Relaxed structures: amorphous SiO2/HfO2 with an oxide layer of 75% Nd and 25% W

Each slab has the added oxide between SiO2 below and HfO2 above. Learned potentials melted, quenched and relaxed it. DFT then relaxed only its middle, for up to 12 steps.

A slab (Hf24Nd6O111Si24W2), relaxed in r2SCAN:
167
Lattice="10.5 0 0 0 10.5 0 0 0 30" pbc="T T F"
O 6.88 1.986 5.461
O 9.453 3.037 5.451
O 0.9 5.006 5.554
O 8.8 5.603 5.675
O 7.811 8.13 5.696
O 8.746 0.333 5.834
O 3.539 5.602 5.852
Si 8.409 1.913 6.037
O 6.226 5.941 5.954
O 4.389 0.881 6.113
Si 9.922 4.499 6.071
O 1.839 7.519 6.065
O 4.967 3.49 6.16
Si 2.026 5.938 6.318
Si 7.684 6.596 6.298
Si 5.539 1.998 6.384
O 10.185 8.838 6.383
Si 8.664 9.329 6.444
O 2.057 10.131 6.365
Si 4.941 5.082 6.471
Si 1.22 8.806 6.808
Si 3.386 0.126 7.155
O 8.416 2.32 7.608
O 10.035 4.465 7.7
O 3.985 9.291 7.841
O 5.978 1.661 7.93
O 1.813 5.718 7.919
O 7.998 6.759 7.912
O 8.048 9.364 7.964
O 4.933 5.23 8.074
O 3.024 1.074 8.398
O 1.264 8.725 8.429
O 1.68 3.224 8.497
Si 0.859 4.606 8.614
O 5.887 7.891 8.623
Si 7.259 2.281 8.723
Si 7.469 8.053 8.764
Si 4.512 8.521 9.142
Si 2.745 2.35 9.321
O 6.706 3.701 9.293
Si 5.223 4.342 9.39
O 4.089 3.2 9.597
O 8.008 1.531 9.916
O 3.644 7.379 9.88
Si 0.967 8.771 10
O 0.381 4.864 10.125
O 7.834 8.044 10.324
O 4.91 9.603 10.328
O 10.043 9.406 10.411
O 5.167 5.363 10.638
O 2.105 1.827 10.724
O 0.933 7.321 10.65
O 2.092 9.684 10.702
Si 3.97 6.348 11.114
Si 1.012 5.843 11.24
Si 8.801 8.905 11.321
O 2.61 5.466 11.36
Si 7.696 1.309 11.477
Si 2.246 0.489 11.622
O 6.057 1.185 11.551
Si 5.154 10.338 11.762
O 8.114 10.259 11.831
O 3.721 0.477 12.3
O 8.341 2.146 12.644
O 4.317 6.909 12.568
O 8.948 7.957 12.607
O 0.432 5.733 12.71
O 1.258 0.476 12.897
O 5.788 9.459 12.935
O 6.586 4.706 13.16
Nd 6.524 7.158 13.419
O 1.788 3.492 13.763
Nd 2.555 5.653 14.036
Nd 10.06 4.071 14.122
O 5.662 2.154 14.233
Nd 7.357 0.407 14.335
O 9.548 10.291 14.274
Si 0.652 10.352 14.29
Nd 3.269 2.034 14.582
Hf 9.464 8.119 14.635
O 0.966 8.781 14.558
W 6.213 3.853 14.665
O 8.813 6.249 14.819
O 4.306 4.24 14.915
O 7.475 8.644 14.856
O 7.999 3.291 15.022
O 1.15 0.952 15.372
O 6.295 5.836 15.466
O 0.872 5.4 15.616
O 3.538 7.106 15.73
O 3.61 10.117 15.683
O 10.354 2.917 16.537
O 8.345 0.862 16.745
O 2.534 2.637 16.679
O 6.22 3.446 16.669
Hf 7.837 6.467 16.711
W 3.604 8.651 16.674
Si 1.121 1.87 16.788
O 9.048 8.189 16.751
Hf 8.182 2.885 17.102
Nd 4.531 5.068 17.194
O 8.938 4.946 17.296
O 5.17 8.53 17.396
Hf 0.528 4.949 17.515
O 0.974 0.765 17.952
O 2.429 5.615 17.98
Hf 8.582 9.758 17.984
O 6.421 5.999 18.089
O 2.364 8.586 18.058
O 6.861 10.178 18.697
O 0.963 3.472 18.779
O 7.627 2.995 18.946
O 0.265 6.524 19.014
O 8.197 7.585 19.242
O 4.301 3.546 19.284
O 10.016 9.543 19.392
O 4.338 6.83 19.533
O 3.681 10.394 19.534
Hf 2.406 6.829 19.562
Hf 1.691 10.32 19.555
Hf 6.278 6.867 19.899
Hf 2.391 3.368 20.026
Hf 6.12 3.365 20.097
Hf 5.542 10.321 20.156
Hf 9.891 7.707 20.25
O 1.781 1.548 20.638
O 1.478 8.451 20.604
O 6.354 1.536 20.748
O 6.768 5.139 20.735
O 2.014 5.187 20.723
O 6.399 8.652 20.784
O 0.132 3.363 22.335
O 5.383 3.368 22.344
O 0.131 6.867 22.335
O 5.383 6.868 22.342
O 0.133 10.368 22.339
O 5.384 10.371 22.343
O 2.663 3.37 22.531
O 7.912 3.37 22.537
O 2.662 6.868 22.535
O 7.912 6.871 22.542
O 2.664 10.367 22.534
O 7.914 10.373 22.538
Hf 1.548 1.617 22.816
Hf 6.798 1.621 22.826
Hf 1.55 5.116 22.817
Hf 6.8 5.12 22.827
Hf 1.55 8.618 22.819
Hf 6.801 8.622 22.825
Hf 4.134 3.368 23.926
Hf 9.388 3.368 23.924
Hf 4.137 6.867 23.927
Hf 9.39 6.868 23.927
Hf 4.136 10.368 23.926
Hf 9.387 10.37 23.926
O 0.186 1.619 24.295
O 2.991 1.62 24.342
O 5.434 1.618 24.303
O 0.186 5.116 24.292
O 2.991 5.118 24.348
O 5.434 5.119 24.302
O 0.186 8.613 24.295
O 2.992 8.619 24.349
O 5.434 8.617 24.299
O 8.243 1.621 24.351
O 8.245 5.119 24.353
O 8.244 8.624 24.353

A slab (Hf24Nd6O111Si24W2), relaxed in r2SCAN:
167
Lattice="10.5 0 0 0 10.5 0 0 0 30" pbc="T T F"
O 8.882 0.385 5.131
O 0.942 1.291 5.225
O 6.196 0.616 5.444
O 3.593 0.827 5.358
O 0.524 9.231 5.354
O 0.556 6.672 5.585
Si 10.387 0.167 5.711
O 7.774 2.646 5.924
O 2.601 3.229 5.867
Si 7.65 1.052 5.977
Si 2.325 1.642 5.967
O 9.667 4.363 6.082
O 2.803 8.039 6.09
Si 1.197 8.036 6.206
Si 4.857 0.524 6.342
O 7.023 5.058 6.347
O 5.389 7.23 6.273
Si 8.195 3.984 6.703
O 4.294 5.002 6.678
Si 0.125 5.529 6.652
Si 5.708 5.776 6.935
Si 4.173 8.086 6.951
O 4.696 9.592 7.043
Si 2.924 4.26 7.082
O 10.269 0.291 7.322
O 1.544 5.079 7.312
O 7.701 0.554 7.529
O 2.305 1.253 7.57
O 4.858 1.587 7.6
O 9.619 6.216 7.746
O 0.794 8.129 7.804
O 8.791 8.791 8.226
Si 8.999 10.402 8.232
O 8.339 3.732 8.3
O 3.883 7.493 8.445
Si 3.509 1.893 8.477
O 3.242 3.494 8.487
O 5.988 5.991 8.523
Si 9.894 7.629 8.482
Si 4.994 6.841 9.472
O 8.966 0.433 9.773
Si 8.556 4.086 9.847
O 3.454 1.205 9.897
O 8.488 5.685 10.056
O 10.149 7.604 10.085
O 10.099 3.643 10.195
O 6.022 7.741 10.367
O 4.099 6.005 10.538
O 6.573 1.302 10.761
O 7.485 3.586 10.933
O 2.178 4.245 10.866
O 4.839 3.472 11.002
Si 9.402 6.547 11.049
O 2.957 9.293 11.046
Si 7.969 0.539 11.073
Si 3.147 0.367 11.272
Si 0.625 4.198 11.317
Si 3.72 4.591 11.324
Si 6.204 2.711 11.519
O 7.582 9.519 11.528
Si 6.944 8.063 11.663
O 0.061 5.678 11.776
O 1.702 0.999 11.87
O 8.328 7.234 12.046
O 4.283 0.716 12.327
O 8.753 1.095 12.373
Nd 3.204 7.681 12.55
O 0.522 3.304 12.652
O 3.657 5.098 12.843
O 5.97 7.826 12.927
Si 1.409 1.99 13.107
O 6.265 2.63 13.123
O 1.103 8.445 13.533
Nd 9.781 9.877 13.649
O 2.73 2.632 13.783
O 0.487 1.28 14.214
O 4.124 8.931 14.226
O 2.287 6.502 14.422
Si 5.686 8.592 14.385
Nd 4.631 1.141 14.467
Nd 8.175 2.292 14.459
Hf 2.54 4.534 14.58
O 6.46 9.998 14.552
O 8.864 0.371 15.434
O 0.693 4.424 15.357
W 1.341 7.894 15.36
O 8.412 5.62 15.648
O 6.228 7.651 15.599
O 0.47 9.446 15.77
O 6.497 1.961 16.027
O 0.144 6.797 16.052
O 3.021 1.068 16.156
O 3.434 4.35 16.218
O 2.8 8.188 16.346
O 9.403 3.07 16.384
W 9.818 4.87 16.524
Nd 0.659 1.111 16.62
Nd 7.237 10.004 16.863
O 5.907 4.65 16.999
Hf 6.931 6.389 17.044
Hf 6.84 2.937 17.811
O 4.945 9.931 17.765
O 7.997 7.915 17.891
Hf 3.664 1.114 18.048
O 8.127 4.677 17.961
Hf 4.112 4.868 17.983
O 7.937 1.225 18.136
O 5.177 6.783 18.082
Hf 3.758 8.28 18.089
O 1.982 2.391 18.187
O 10.446 5.35 18.154
O 2.649 6.339 18.176
O 4.912 2.737 18.339
O 2.26 9.931 18.267
O 10.022 9.917 18.994
O 10.042 2.735 19.256
Hf 8.893 8.206 19.72
Hf 9.054 1.039 19.815
Hf 9.096 4.499 19.805
O 3.278 4.532 19.91
O 7.545 3.004 20.025
Hf 1.789 6.219 19.973
O 3.147 8.129 20.013
O 3.172 1.073 20.075
Hf 1.511 2.731 20.087
O 0.458 7.81 20.085
Hf 1.471 9.735 20.069
O 8.021 6.332 20.189
O 7.693 9.801 20.171
O 0.626 4.652 20.491
O 0.606 0.981 20.638
O 5.153 6.327 21.292
O 5.111 9.817 21.346
O 5.12 2.816 21.375
O 8.531 1.144 21.792
O 8.578 4.486 21.811
O 8.578 8.135 21.81
Hf 4.166 1.076 21.88
O 2.639 2.868 21.897
Hf 4.183 4.554 21.873
O 2.667 6.327 21.86
Hf 4.183 8.08 21.903
O 2.594 9.748 21.894
Hf 7.07 2.826 22.159
Hf 7.069 6.329 22.159
Hf 7.07 9.827 22.162
O 6.179 1.077 22.784
O 0.155 2.817 22.815
O 6.181 4.577 22.777
O 0.154 6.322 22.818
O 6.179 8.077 22.786
O 0.153 9.821 22.827
Hf 9.591 1.075 23.532
Hf 9.593 4.575 23.519
Hf 9.592 8.075 23.527
O 3.232 1.073 23.705
O 3.234 4.577 23.703
O 3.236 8.075 23.715
Hf 1.905 2.822 23.752
Hf 1.906 6.323 23.754
Hf 1.907 9.82 23.757
O 8.377 2.824 23.878
O 8.375 6.319 23.874
O 8.375 9.821 23.884
O 0.866 1.075 24.601
O 0.867 4.57 24.591
O 0.865 8.069 24.599

A slab (Hf24Nd6O111Si24W2), relaxed in r2SCAN:
167
Lattice="10.5 0 0 0 10.5 0 0 0 30" pbc="T T F"
O 8.595 2.858 5.424
O 0.786 3.398 5.6
O 10.207 0.818 5.688
O 5.875 2.416 5.745
O 2.65 5.409 5.762
O 3.262 2.797 5.899
Si 10.053 2.413 6.026
O 3.583 8.041 5.972
O 1.741 9.798 5.964
O 4.184 0.282 6.184
Si 7.246 3.088 6.325
Si 2.167 3.931 6.303
Si 4.482 1.883 6.429
O 9.866 8.601 6.382
O 5.073 6.066 6.536
Si 0.245 10.005 6.498
O 7.181 4.684 6.607
Si 3.532 6.531 6.576
O 7.477 7.368 6.574
Si 3.209 9.513 6.56
Si 6.567 6.095 7.111
Si 8.673 8.107 7.406
O 10.048 2.59 7.636
O 7.49 2.323 7.734
O 2.063 4.099 7.938
O 4.572 2.184 8.018
O 2.935 6.519 8.097
O 0.291 10.341 8.088
O 3.147 9.309 8.162
O 8.343 9.506 8.201
Si 8.811 2.454 8.656
O 6.499 6.269 8.732
O 8.938 7.068 8.675
Si 2.335 5.307 9.008
O 5.456 10.237 8.972
Si 9.527 10.202 9.098
Si 4.951 1.281 9.311
O 9.08 1.147 9.544
Si 3.969 9.686 9.479
O 0.866 5.659 9.57
Si 7.795 6.594 9.727
O 8.196 3.355 9.866
O 3.58 0.694 10.047
O 3.393 4.958 10.187
O 5.912 2.027 10.313
O 8.745 5.537 10.517
O 3.849 8.457 10.468
O 9.791 9.434 10.479
O 6.036 4.562 10.787
Si 10.324 5.755 10.771
Si 6.929 3.172 10.907
O 7.74 7.769 10.911
Si 4.569 5.009 11.328
O 10.446 7.222 11.464
Si 9.21 8.328 11.479
O 0.256 4.688 11.893
O 4.781 6.496 11.921
Si 4.085 7.99 12.017
O 7.132 2.715 12.409
O 4.17 3.971 12.512
O 2.63 7.769 12.677
O 5.124 8.982 12.714
O 2.903 1.814 13.076
O 9.203 8.621 13.053
O 10.322 2.628 13.444
O 1.321 10.183 13.355
Nd 5.641 1.432 13.592
Si 3.197 3.335 13.648
Hf 0.971 8.245 13.573
W 10.491 4.536 13.709
O 1.926 4.196 13.979
O 8.782 4.914 13.966
Nd 6.869 8.221 13.971
Si 2.315 0.678 14.126
O 0.544 6.222 14.349
O 6.905 10.328 14.39
O 3.594 0.079 14.884
Si 10.396 2.084 14.968
O 4.049 2.986 14.974
O 1.389 1.472 15.288
O 5.041 7.62 15.417
O 1.572 8.366 15.415
O 9.215 1.219 15.498
O 6.521 2.092 15.699
O 10.413 3.609 15.69
O 5.631 4.866 15.756
O 2.997 6.029 16.149
O 7.932 8.724 16.14
Hf 7.579 0.314 16.292
Nd 8.08 4.385 16.333
O 9.432 6.5 16.352
Hf 0.994 6.649 16.544
W 4.757 6.255 16.58
Hf 5.031 2.968 16.787
Nd 3.355 9.364 16.825
O 7.018 6.44 17.145
Si 8.299 7.454 17.085
Nd 1.653 3.09 17.547
O 5.97 0.065 17.561
O 3.668 1.845 17.732
O 6.59 3.493 17.915
O 4.527 7.544 17.949
O 1.398 8.068 17.858
O 4.334 4.78 17.994
O 8.575 0.552 18.088
O 0.888 5.281 18.088
O 9.052 3.924 18.4
O 9.084 7.901 18.434
O 0.915 1.344 18.652
O 3.117 9.429 19.291
Hf 6.907 0.108 19.358
O 6.671 8.456 19.379
Hf 7.222 3.844 19.7
Hf 10.151 4.87 19.735
Hf 9.752 1.078 19.794
O 2.541 3.51 19.769
Hf 1.489 8.217 19.801
Hf 4.715 8.169 19.933
Nd 3.019 1.207 20.024
O 7.77 1.986 20.025
Hf 3.885 4.914 20.016
O 8.224 5.699 20.035
O 2.947 6.817 20.09
Hf 8.36 7.826 20.245
O 5.367 3.385 20.433
O 8.506 9.901 20.377
O 10.441 3.018 20.52
O 0.126 6.786 20.49
O 0.618 9.988 20.518
O 5.266 10.176 20.537
O 5.454 6.37 20.551
O 4.153 1.261 22.158
O 9.404 1.267 22.152
O 4.15 4.765 22.156
O 9.398 4.767 22.154
O 4.152 8.265 22.159
O 9.401 8.259 22.156
O 6.681 1.261 22.345
O 6.677 4.761 22.346
O 6.679 8.262 22.347
O 1.429 1.26 22.354
O 1.427 4.761 22.359
O 1.429 8.255 22.357
Hf 0.315 3.011 22.64
Hf 5.563 3.011 22.637
Hf 0.313 6.508 22.646
Hf 5.563 6.511 22.636
Hf 0.316 10.008 22.639
Hf 5.562 10.012 22.64
Hf 2.9 1.259 23.744
Hf 8.15 1.261 23.736
Hf 2.901 4.759 23.745
Hf 8.147 4.761 23.737
Hf 2.901 8.258 23.746
Hf 8.148 8.26 23.738
O 4.194 3.01 24.11
O 9.441 3.013 24.109
O 4.197 6.511 24.113
O 9.442 6.51 24.117
O 4.194 10.013 24.116
O 9.442 10.014 24.106
O 1.752 3.01 24.17
O 7 3.011 24.163
O 1.754 6.508 24.177
O 7.001 6.511 24.162
O 1.752 10.007 24.169
O 7.002 10.012 24.164

A slab (Hf24Nd6O111Si24W2), relaxed in r2SCAN:
167
Lattice="10.5 0 0 0 10.5 0 0 0 30" pbc="T T F"
O 8.186 3.61 5.442
O 2.804 2.815 5.461
O 5.684 2.677 5.609
O 4.209 0.537 5.672
O 9.304 6.249 5.699
O 7.726 0.898 5.826
O 0.268 4.088 5.782
O 0.856 7.983 5.884
Si 4.201 2.12 6.034
Si 7.235 2.443 6.117
Si 9.264 4.665 6.116
O 8.827 8.846 6.125
O 6.186 9.282 6.105
O 3.549 8.567 6.192
Si 1.425 3.113 6.353
Si 9.853 7.605 6.435
Si 4.667 9.713 6.493
Si 7.643 9.903 6.518
O 0.707 1.694 6.747
Si 2.077 8.446 6.867
O 1.689 9.894 7.472
O 4.124 2.274 7.64
O 7.365 2.613 7.739
O 1.978 3.761 7.738
O 8.797 4.752 7.67
Si 0.971 0.713 8.029
O 2.145 7.383 8.1
O 10.065 7.369 8.061
O 4.688 10.034 8.081
O 7.71 10.076 8.129
Si 2.926 2.761 8.607
Si 7.881 3.848 8.657
O 6.566 4.988 8.657
O 10.11 0.345 8.792
O 1.993 1.491 9.037
Si 0.854 7.152 9.065
O 5.498 7.663 9.371
Si 8.674 10.483 9.4
Si 4.908 9.228 9.508
O 0.84 5.679 9.701
Si 6.125 6.146 9.737
O 3.469 3.477 9.917
O 7.947 1.218 10.132
O 8.343 3.877 10.209
O 0.853 8.235 10.203
O 5.886 10.235 10.292
O 3.531 9.272 10.402
O 5.755 2.544 10.63
O 7.479 6.373 10.633
O 5.101 5.312 10.691
O 9.109 9.491 10.665
Si 6.501 1.117 10.873
Si 4.675 3.755 10.947
Si 0.673 5.046 11.173
Si 0.044 9.087 11.294
O 1.026 3.533 11.366
Si 8.151 5.071 11.362
O 1.214 10.199 11.625
O 9.689 5.472 11.772
Si 2.766 9.631 11.787
O 1.605 5.879 12.275
O 6.639 0.807 12.418
O 4.261 3.7 12.498
O 0.005 8.089 12.603
O 3.557 0.213 12.696
O 2.661 8.261 12.678
O 7.47 4.772 12.78
Si 1.415 7.316 13.057
Nd 2.005 3.33 13.396
Si 6.875 0.684 14.005
Si 3.871 0.437 14.303
O 10.439 3.64 14.347
Nd 5.784 3.962 14.313
O 7.217 2.216 14.426
Nd 9.541 5.639 14.366
O 8.006 10.159 14.441
O 5.432 0.147 14.63
O 3.538 1.988 14.601
O 1.189 6.891 14.576
O 2.914 10.002 15.227
O 3.138 4.419 15.301
O 7.851 4.605 15.591
Nd 9.024 2.552 15.946
O 8.118 7.189 16.002
O 10.246 0.522 16.101
O 5.594 5.718 16.118
O 5.195 2.76 16.473
Nd 8.409 9.602 16.548
Hf 1.484 10.347 16.578
O 1.981 1.988 16.71
W 3.39 3.141 16.676
O 0.097 5.201 16.696
Nd 2.164 6.371 16.672
O 7.372 1.179 16.89
W 7.191 5.892 16.865
O 0.807 8.491 17.095
O 2.978 4.481 17.808
Hf 5.775 1.192 18.067
O 7.908 4.764 18.188
O 6.575 6.936 18.343
O 3.764 7.257 18.392
O 6.814 9.787 18.412
O 3.956 2.334 18.472
O 9.362 2.896 18.454
O 4.327 10.175 18.549
O 1.56 0.089 18.566
Hf 10.228 4.903 18.597
O 9.265 6.874 18.743
O 9.497 10.149 18.756
O 1.233 6.351 19.021
Hf 5.332 8.451 19.008
Hf 0.152 8.338 19.07
Hf 0.201 1.553 19.279
O 1.119 3.475 19.348
O 6.836 1.655 19.686
Hf 2.976 3.099 20.126
Hf 2.86 6.795 20.134
Hf 7.888 3.37 20.156
Hf 7.809 6.578 20.201
Hf 8.005 10.118 20.163
Hf 2.908 10.35 20.171
O 1.676 8.566 20.308
O 6.728 4.913 20.48
O 6.79 8.378 20.482
O 1.636 1.425 20.639
O 9.325 4.916 20.575
O 3.667 4.962 20.596
O 4.133 1.413 20.74
O 9.252 1.43 20.679
O 4.14 8.478 20.661
O 9.321 8.528 20.687
O 2.891 3.197 22.305
O 8.142 3.205 22.308
O 2.897 6.703 22.304
O 8.145 6.702 22.309
O 2.895 10.209 22.308
O 8.146 10.202 22.309
O 0.17 3.203 22.504
O 5.42 3.201 22.502
O 0.172 6.701 22.498
O 5.423 6.703 22.505
O 0.172 10.202 22.506
O 5.424 10.203 22.499
Hf 4.305 1.451 22.792
Hf 9.558 1.452 22.792
Hf 4.309 4.952 22.788
Hf 9.556 4.952 22.793
Hf 4.31 8.454 22.79
Hf 9.558 8.451 22.793
Hf 1.643 3.201 23.892
Hf 6.891 3.201 23.892
Hf 1.644 6.7 23.887
Hf 6.895 6.701 23.895
Hf 1.644 10.202 23.894
Hf 6.893 10.202 23.892
O 0.495 1.453 24.32
O 2.937 1.454 24.268
O 5.744 1.451 24.318
O 8.185 1.454 24.263
O 0.497 4.955 24.317
O 2.938 4.951 24.258
O 5.746 4.952 24.317
O 8.188 4.954 24.267
O 0.497 8.449 24.318
O 2.938 8.454 24.26
O 5.747 8.456 24.32
O 8.188 8.452 24.265

A slab (Hf24Nd6O111Si24W2), relaxed in r2SCAN:
167
Lattice="10.5 0 0 0 10.5 0 0 0 30" pbc="T T F"
O 7.322 1.73 5.437
O 6.641 9.567 5.516
O 9.236 10.458 5.545
O 7.495 7.1 5.703
O 0.609 8.67 5.662
O 7.77 4.581 5.755
O 1.306 0.767 5.905
Si 7.697 0.242 5.989
O 10.034 6.24 5.968
O 4.83 7.526 6.104
O 2.22 6.694 6.162
Si 6.352 8.117 6.248
Si 0.179 10.134 6.2
Si 7.357 3.101 6.343
Si 8.454 5.959 6.345
O 3.028 2.708 6.375
O 4.219 4.967 6.465
Si 0.727 7.261 6.462
Si 3.73 6.478 6.729
O 5.844 3.1 6.96
Si 1.938 1.7 7.077
Si 4.263 3.494 7.131
O 8.655 2.882 7.272
O 7.672 0.173 7.623
O 6.643 8.289 7.831
O 0.143 10.117 7.83
O 0.671 2.4 7.878
O 8.443 6.073 7.978
O 0.541 7.594 8.063
O 2.887 0.908 8.164
O 3.634 6.554 8.326
Si 9.725 2.888 8.459
Si 7.491 9.409 8.632
O 3.903 3.24 8.724
Si 0.024 8.908 8.911
O 10.012 4.357 9.094
O 8.928 8.855 9.156
Si 3.588 1.798 9.384
Si 8.771 5.385 9.385
O 9.265 1.905 9.709
O 4.944 1.055 9.76
O 7.377 4.602 9.81
Si 3.769 6.348 9.916
O 6.717 9.728 9.988
O 0.926 9.169 10.195
O 5.329 6.183 10.358
O 2.949 5.078 10.521
O 9.276 6.479 10.454
O 3.156 7.683 10.57
Si 5.986 0.396 10.794
O 2.874 2.349 10.778
Si 6.196 4.924 10.917
Si 8.71 1.824 11.243
Si 1.877 8.37 11.244
O 7.128 1.448 11.277
O 5.082 3.779 11.293
Si 3.438 3.794 11.403
O 8.973 3.284 11.911
Si 9.803 6.979 11.912
O 0.913 7.269 11.935
O 5.158 10.227 11.987
O 9.525 0.669 12.136
O 7.068 5.22 12.234
O 2.505 9.52 12.187
O 9.087 8.397 12.273
O 2.836 3.946 12.915
Si 8.411 4.528 12.857
O 9.52 5.734 12.899
Si 3.887 9.966 12.948
Si 9.307 9.78 13.12
O 3.467 0.859 13.668
Nd 1.158 1.347 13.859
O 0.219 9.71 13.922
O 4.292 8.916 14.102
O 8.098 10.072 14.116
O 4.773 5.218 14.224
O 8.129 3.943 14.274
O 2.328 6.436 14.604
W 3.106 4.863 14.677
O 2.046 3.413 15.32
O 7.487 7.581 15.283
Nd 5.032 7.284 15.611
Nd 4.413 0.306 15.805
O 10.289 2.074 15.794
O 10.186 6.432 15.804
O 1.828 0.401 15.859
O 6.73 1.235 15.894
Nd 1.187 8.502 15.911
Hf 7.656 10.002 16.082
Nd 8.164 2.995 16.192
W 8.586 6.771 16.442
O 3.714 5.246 16.525
O 7.66 5.277 16.648
O 9.393 8.899 16.626
O 5.979 9.162 16.571
O 3.376 8.558 16.806
O 3.647 2.011 16.932
Hf 1.558 2.183 16.865
O 8.178 0.235 18.172
O 5.031 6.984 18.332
O 8.461 7.194 18.276
O 0.7 7.73 18.291
O 0.34 2.987 18.383
O 5.392 3.419 18.519
Hf 4.178 5.074 18.502
O 2.868 0.111 18.561
O 5.338 0.151 18.584
O 2.765 3.521 18.578
O 0.232 0.186 18.663
O 8.139 3.359 18.677
Hf 4.135 8.932 18.663
Hf 9.56 8.978 18.729
Hf 4.034 1.811 18.917
Hf 9.334 1.754 19.096
O 2.747 5.655 19.789
Nd 6.799 7.06 19.914
Hf 6.75 0.007 20.073
Hf 6.687 3.333 20.078
Hf 1.392 3.585 20.07
Hf 1.343 7.043 20.072
O 2.72 8.628 20.088
O 8.069 9.017 20.117
Hf 1.612 10.491 20.144
O 2.613 1.816 20.398
O 5.624 5.112 20.432
O 7.917 1.633 20.517
O 5.429 8.864 20.468
O 5.396 1.797 20.568
O 0.24 5.286 20.553
O 0.173 8.821 20.584
O 0.126 1.868 20.651
O 1.345 0.034 22.242
O 6.594 0.034 22.231
O 1.343 3.532 22.238
O 6.592 3.537 22.231
O 1.345 7.038 22.237
O 6.593 7.034 22.229
O 4.066 0.038 22.424
O 9.319 0.035 22.431
O 4.062 3.535 22.423
O 9.317 3.536 22.431
O 4.067 7.036 22.431
O 9.315 7.038 22.426
Hf 5.182 1.787 22.71
Hf 10.434 1.786 22.723
Hf 5.18 5.285 22.713
Hf 10.43 5.288 22.716
Hf 5.183 8.787 22.711
Hf 10.435 8.786 22.722
Hf 2.601 0.035 23.823
Hf 7.846 0.034 23.817
Hf 2.596 3.534 23.821
Hf 7.843 3.535 23.817
Hf 2.596 7.035 23.822
Hf 7.843 7.035 23.816
O 1.302 1.787 24.199
O 3.746 1.786 24.24
O 6.55 1.788 24.184
O 8.991 1.785 24.244
O 1.298 5.289 24.189
O 3.741 5.281 24.241
O 6.546 5.286 24.188
O 8.989 5.288 24.241
O 1.304 8.784 24.197
O 3.747 8.789 24.24
O 6.551 8.786 24.185
O 8.992 8.783 24.244
